Relaxed surfaces of TlCo2S2 (I4/mmm)

Miller indices refer to the conventional cell with roughly a = 3.7 Å, c = 13.0 Å. A slab's termination, or an adsorbate's site, needn't be the most stable one. Unless it was free, the lattice is the bulk crystal's, which may come from another functional.

A (001) slab (8 Co, 8 S and 4 Tl atoms), relaxed in r2SCAN:
20
Lattice="5.1697 0 0 0 5.1697 0 0 0 28.4922" pbc="T T F"
Tl 0 0 7.642
S 2.585 0 9.284
S 0 2.585 9.284
Co 1.297 1.297 10.715
Co 3.873 1.297 10.715
Co 1.297 3.873 10.715
Co 3.873 3.873 10.715
S 0 0 12.141
S 2.585 2.585 12.156
Tl 2.585 0 14.244
Tl 0 2.585 14.244
S 0 0 16.33
S 2.585 2.585 16.345
Co 1.288 1.288 17.772
Co 3.882 1.288 17.772
Co 1.288 3.882 17.772
Co 3.882 3.882 17.772
S 2.585 0 19.202
S 0 2.585 19.202
Tl 2.585 2.585 20.844

A (001) slab (4 Co, 4 S and 2 Tl atoms, net moment 0.4 μB), relaxed in r2SCAN with the first 4 atoms held:
10
Lattice="3.6555 0 0 0 3.6555 0 0 0 26.3985" pbc="T T F"
Tl 0 0 12.152
S 1.828 1.828 14.246
Co 1.828 0 15.675
Co 0 1.828 15.675
S 0 0 7.29
Co 1.828 0 8.62
Co 0 1.828 8.62
S 1.828 1.828 10.112
S 0 0 17.082
Tl 1.828 1.828 18.706
